Relaxed structures: P-6m2 NbN(10-10) on P-3m1 Ta2C(01-11)

6 cells of NbN(10-10) on 3 of Ta2C(01-11), with [0001] along [1-213]; the film is strained by +4.0% and −1.0% in the plane and −0.7% along its normal. The learned potential PET-MAD placed the film on the substrate, for up to three pairs of terminations. DFT then relaxed up to 6 Å on each side of the interface, with the rest of the substrate held and the rest of the film rigid, and the same atoms of each slab alone.

The interface (15 C, 30 N, 30 Nb and 30 Ta atoms), relaxed in r2SCAN+rVV10:
105
Lattice="-1.5513 5.6192 0 -9.3079 0 0 0 0 35.84" pbc="T T F"
C -9.307 5.227 6.735
C -6.204 5.227 6.735
C -3.102 5.227 6.735
Ta -9.306 1.061 6.777
Ta -6.203 1.061 6.777
Ta -3.1 1.061 6.777
Ta -7.757 3.74 7.036
Ta -4.654 3.74 7.036
Ta -1.552 3.74 7.036
Ta -9.308 5.383 9.038
Ta -6.205 5.383 9.038
Ta -3.103 5.383 9.038
C -7.757 3.861 9.156
C -4.654 3.861 9.156
C -1.551 3.861 9.156
Ta -9.309 2.329 9.334
Ta -6.207 2.329 9.334
Ta -3.104 2.329 9.334
Ta -7.757 4.098 11.339
Ta -4.654 4.098 11.339
Ta -1.551 4.098 11.339
C -9.308 2.57 11.527
C -6.205 2.57 11.527
C -3.103 2.57 11.527
Ta -7.757 1.042 11.715
Ta -4.654 1.042 11.715
Ta -1.551 1.042 11.715
Ta -9.299 2.778 13.716
Ta -6.214 2.792 13.716
Ta -3.106 2.804 13.735
C -7.755 1.264 13.907
C -4.66 1.286 13.895
C -1.55 1.289 13.94
Ta -7.756 5.372 14.031
Ta -4.663 5.396 14.026
Ta -1.551 5.374 14.044
Ta -4.726 1.481 16.14
C -3.154 0.014 16.168
Ta -7.817 1.394 16.211
Ta -1.6 1.425 16.237
C -10.768 5.46 16.173
C -7.741 5.562 16.253
Ta -9.184 4.017 16.376
Ta -6.117 4.129 16.384
Ta -3.045 4.138 16.417
N -2.333 2.788 18.032
N -3.123 5.603 18.217
N -8 1.017 18.323
N -5.127 1.773 18.269
N -8.879 3.798 18.384
N -6.001 4.582 18.395
Nb -3.378 0.88 18.978
Nb -9.828 1.897 18.951
Nb -7.025 2.788 19.002
Nb -4.198 3.674 18.982
Nb -1.342 4.71 19.013
Nb -7.782 5.613 18.969
N -0.159 0.461 20.682
N -6.608 1.38 20.685
N -3.763 2.295 20.666
N -0.955 3.278 20.674
N -7.406 4.206 20.7
N -4.547 5.13 20.682
Nb -4.806 0.445 21.529
Nb -1.965 1.388 21.522
Nb -8.431 2.332 21.534
Nb -5.586 3.255 21.536
Nb -2.745 4.197 21.529
Nb -9.208 5.141 21.534
N -8.042 0.92 23.219
N -5.198 1.857 23.219
N -2.354 2.793 23.219
N -8.817 3.73 23.219
N -5.973 4.666 23.219
N -3.129 5.603 23.219
Nb -3.391 0.92 24.064
Nb -0.547 1.856 24.064
Nb -7.011 2.793 24.064
Nb -4.167 3.729 24.064
Nb -1.323 4.666 24.064
Nb -7.787 5.602 24.064
N -0.162 0.451 25.753
N -6.626 1.387 25.753
N -3.782 2.324 25.753
N -0.938 3.26 25.753
N -7.402 4.197 25.753
N -4.558 5.133 25.753
Nb -4.816 0.452 26.608
Nb -1.972 1.389 26.608
Nb -8.436 2.325 26.608
Nb -5.591 3.262 26.608
Nb -2.747 4.198 26.608
Nb -9.211 5.135 26.608
N -8.047 0.921 28.293
N -5.203 1.858 28.293
N -2.359 2.794 28.293
N -8.823 3.731 28.293
N -5.979 4.667 28.293
N -3.135 5.604 28.293
Nb -3.392 0.924 29.094
Nb -0.547 1.861 29.094
Nb -7.011 2.797 29.094
Nb -4.167 3.734 29.094
Nb -1.323 4.671 29.094
Nb -7.787 5.607 29.094

The strained slab of P-6m2 NbN(10-10) alone (30 N and 30 Nb atoms), relaxed in r2SCAN+rVV10:
60
Lattice="-1.5513 5.6192 0 -9.3079 0 0 0 0 24" pbc="T T F"
N -1.584 0.001 6.652
N -8.048 0.937 6.652
N -5.204 1.874 6.652
N -2.36 2.81 6.652
N -8.823 3.747 6.653
N -5.979 4.683 6.653
Nb -6.238 0.001 7.228
Nb -3.394 0.937 7.228
Nb -0.55 1.874 7.228
Nb -7.014 2.81 7.228
Nb -4.17 3.747 7.228
Nb -1.325 4.683 7.228
N -0.162 0.468 8.988
N -6.625 1.405 8.988
N -3.782 2.341 8.988
N -0.937 3.278 8.988
N -7.401 4.215 8.988
N -4.557 5.151 8.988
Nb -4.815 0.469 9.818
Nb -1.971 1.405 9.818
Nb -8.435 2.342 9.818
Nb -5.591 3.278 9.818
Nb -2.747 4.215 9.818
Nb -9.211 5.151 9.818
N -1.582 0 11.515
N -8.046 0.937 11.515
N -5.202 1.873 11.515
N -2.358 2.81 11.515
N -8.822 3.747 11.515
N -5.978 4.683 11.515
Nb -6.24 0 12.36
Nb -3.396 0.936 12.36
Nb -0.552 1.873 12.36
Nb -7.016 2.81 12.36
Nb -4.171 3.746 12.36
Nb -1.327 4.683 12.36
N -0.167 0.467 14.05
N -6.63 1.404 14.05
N -3.786 2.34 14.05
N -0.942 3.277 14.05
N -7.406 4.213 14.05
N -4.562 5.15 14.05
Nb -4.82 0.469 14.905
Nb -1.976 1.405 14.905
Nb -8.44 2.342 14.905
Nb -5.596 3.279 14.905
Nb -2.752 4.215 14.905
Nb -9.216 5.152 14.905
N -1.588 0.001 16.59
N -8.052 0.938 16.59
N -5.208 1.874 16.59
N -2.363 2.811 16.59
N -8.827 3.748 16.59
N -5.983 4.684 16.59
Nb -6.24 0.005 17.39
Nb -3.396 0.941 17.39
Nb -0.552 1.878 17.39
Nb -7.016 2.814 17.39
Nb -4.172 3.751 17.39
Nb -1.328 4.687 17.39
